Relaxed surfaces of CuF2 (Cmc21)

Miller indices refer to the conventional cell with roughly a = 10.0 Å, b = 5.5 Å, c = 5.3 Å. A slab's termination, or an adsorbate's site, needn't be the most stable one. Unless it was free, the lattice is the bulk crystal's, which may come from another functional.

A (010) slab (16 Cu and 32 F atoms), relaxed in r2SCAN+rVV10:
48
Lattice="5.4687 0 0 0 10.06 0 0 0 25.3208" pbc="T T F"
F 2.829 5.03 7.725
F 4.526 0 7.788
F 3.104 2.364 7.889
F 3.104 7.696 7.889
Cu 1.951 3.628 8.611
Cu 1.951 6.432 8.611
Cu 4.108 1.325 9.048
Cu 4.108 8.735 9.048
F 0.764 2.369 9.429
F 0.98 5.03 9.383
F 0.764 7.691 9.429
F 2.102 0 9.756
F 4.869 0 10.257
F 4.003 5.03 10.446
F 3.404 2.38 10.507
F 3.404 7.68 10.507
Cu 1.331 1.337 10.922
Cu 1.331 8.723 10.922
Cu 4.02 3.649 11.739
Cu 4.02 6.411 11.739
F 0.589 2.618 12.115
F 0.589 7.442 12.115
F 1.63 0 12.214
F 1.953 5.03 12.429
F 4.687 5.03 12.892
F 4.364 0 13.107
F 3.324 2.618 13.206
F 3.324 7.442 13.206
Cu 1.286 3.649 13.581
Cu 1.286 6.411 13.581
Cu 4.065 1.337 14.399
Cu 4.065 8.723 14.399
F 0.669 2.38 14.814
F 0.669 7.68 14.814
F 1.269 5.03 14.875
F 2.135 0 15.063
F 4.836 0 15.565
F 3.498 2.369 15.892
F 3.714 5.03 15.938
F 3.498 7.691 15.892
Cu 1.374 1.325 16.272
Cu 1.374 8.735 16.272
Cu 4.686 3.628 16.71
Cu 4.686 6.432 16.71
F 0.37 2.364 17.432
F 0.37 7.696 17.432
F 1.791 0 17.533
F 0.094 5.03 17.596

A (110) slab (24 Cu and 48 F atoms), relaxed in r2SCAN+rVV10:
72
Lattice="5.4687 0 0 0 11.3992 0 0 0 27.5399" pbc="T T F"
F 4.669 0.861 7.292
F 4.669 6.561 7.292
F 0.275 3.97 7.594
F 0.275 9.67 7.594
Cu 4.088 4.837 7.764
Cu 4.088 10.536 7.764
F 3.297 3.175 8.236
F 2.411 5.628 8.217
F 3.297 8.874 8.236
F 2.411 11.327 8.217
Cu 4.226 1.692 8.932
Cu 4.226 7.392 8.932
Cu 1.36 4.276 9.111
Cu 1.36 9.975 9.111
F 5.213 0.278 9.724
F 5.213 5.978 9.724
F 0.646 2.7 9.919
F 0.646 8.4 9.919
Cu 1.409 1.061 10.502
Cu 1.409 6.761 10.502
F 3.216 1.946 10.605
F 3.216 7.646 10.605
F 2.043 5.02 10.708
F 2.043 10.72 10.708
F 4.447 4.14 11.849
F 4.447 9.84 11.849
F 0.446 1.267 12.309
Cu 4.012 2.389 12.346
F 0.446 6.967 12.309
Cu 4.012 8.089 12.346
F 3.239 0.793 13.005
F 3.239 6.492 13.005
F 1.878 3.303 13.45
F 1.878 9.003 13.45
Cu 3.966 4.812 13.547
Cu 3.966 10.512 13.547
Cu 1.232 1.545 13.993
Cu 1.232 7.244 13.993
F 4.613 3.054 14.09
F 4.613 8.753 14.09
F 0.504 5.564 14.535
F 0.504 11.264 14.535
Cu 1.278 3.967 15.194
F 3.181 5.089 15.231
Cu 1.278 9.667 15.194
F 3.181 10.789 15.231
F 1.713 2.217 15.691
F 1.713 7.917 15.691
F 4.778 1.337 16.831
F 4.778 7.036 16.831
F 0.482 4.411 16.935
F 0.482 10.11 16.935
Cu 4.143 5.296 17.037
Cu 4.143 10.995 17.037
F 3.38 3.656 17.621
F 3.38 9.356 17.621
F 2.479 0.379 17.816
F 2.479 6.078 17.816
Cu 4.094 2.081 18.429
Cu 4.094 7.781 18.429
Cu 1.492 4.665 18.608
Cu 1.492 10.364 18.608
F 5.145 0.729 19.323
F 0.562 3.182 19.304
F 5.145 6.429 19.323
F 0.562 8.882 19.304
Cu 1.354 1.52 19.776
Cu 1.354 7.22 19.776
F 3.01 2.387 19.945
F 3.01 8.086 19.945
F 1.934 5.496 20.248
F 1.934 11.195 20.248

A (010) slab (24 Cu and 48 F atoms), relaxed in r2SCAN+rVV10 with the first 36 atoms held:
72
Lattice="5.4687 0 0 0 10.06 0 0 0 30.6818" pbc="T T F"
Cu 4.128 3.663 11.69
Cu 4.128 6.397 11.69
F 1.68 0 12.211
F 0.677 2.621 12.179
F 0.677 7.439 12.179
F 2.042 5.03 12.431
F 4.776 5.03 12.89
F 4.414 0 13.11
F 3.412 2.621 13.142
F 3.412 7.439 13.142
Cu 1.394 3.663 13.631
Cu 1.394 6.397 13.631
Cu 4.128 1.367 14.371
Cu 4.128 8.693 14.371
F 0.677 2.409 14.86
F 1.68 5.03 14.891
F 0.677 7.651 14.86
F 2.042 0 15.111
F 4.776 0 15.57
F 3.412 2.409 15.822
F 4.414 5.03 15.79
F 3.412 7.651 15.822
Cu 1.394 1.367 16.311
Cu 1.394 8.693 16.311
Cu 4.128 3.663 17.051
Cu 4.128 6.397 17.051
F 0.677 2.621 17.54
F 0.677 7.439 17.54
F 1.68 0 17.572
F 2.042 5.03 17.792
F 4.776 5.03 18.251
F 4.414 0 18.471
F 3.412 2.621 18.503
F 3.412 7.439 18.503
Cu 1.394 3.663 18.991
Cu 1.394 6.397 18.991
F 2.889 5.03 7.717
F 4.589 0 7.77
F 3.148 2.352 7.869
F 3.148 7.708 7.869
Cu 2.028 3.627 8.622
Cu 2.028 6.433 8.622
Cu 4.165 1.321 9.029
Cu 4.165 8.739 9.029
F 1.096 5.03 9.434
F 0.826 2.388 9.46
F 0.826 7.672 9.46
F 2.145 0 9.768
F 4.921 0 10.243
F 4.116 5.03 10.394
F 3.479 2.396 10.472
F 3.479 7.664 10.472
Cu 1.389 1.348 10.941
Cu 1.389 8.712 10.941
Cu 4.124 1.348 19.74
Cu 4.124 8.712 19.74
F 0.745 2.396 20.21
F 0.745 7.664 20.21
F 1.382 5.03 20.288
F 2.187 0 20.438
F 4.879 0 20.914
F 3.561 2.388 21.222
F 3.83 5.03 21.248
F 3.561 7.672 21.222
Cu 1.43 1.321 21.653
Cu 1.43 8.739 21.653
Cu 4.762 3.627 22.06
Cu 4.762 6.433 22.06
F 0.413 2.352 22.813
F 0.413 7.708 22.813
F 1.854 0 22.912
F 0.154 5.03 22.965
